Relaxed crystal structures

Lu4TiN5 (Immm), relaxed in r2SCAN:
{"group": "Immm", "cell": {"a": 3.261, "b": 4.644, "c": 16.391}, "sites": [["Lu", "4i", 0, 0, 0.1979], ["Lu", "4i", 0, 0, 0.4022], ["Ti", "2a", 0, 0, 0], ["N", "2d", 0.5, 0, 0.5], ["N", "4j", 0.5, 0, 0.0911], ["N", "4j", 0.5, 0, 0.2997]]}

Y4HfN5 (Immm), relaxed in LDA:
{"group": "Immm", "cell": {"a": 3.334, "b": 4.734, "c": 16.828}, "sites": [["Y", "4i", 0, 0, 0.1994], ["Y", "4i", 0, 0, 0.4005], ["Hf", "2a", 0, 0, 0], ["N", "2d", 0.5, 0, 0.5], ["N", "4j", 0.5, 0, 0.0898], ["N", "4j", 0.5, 0, 0.2994]]}
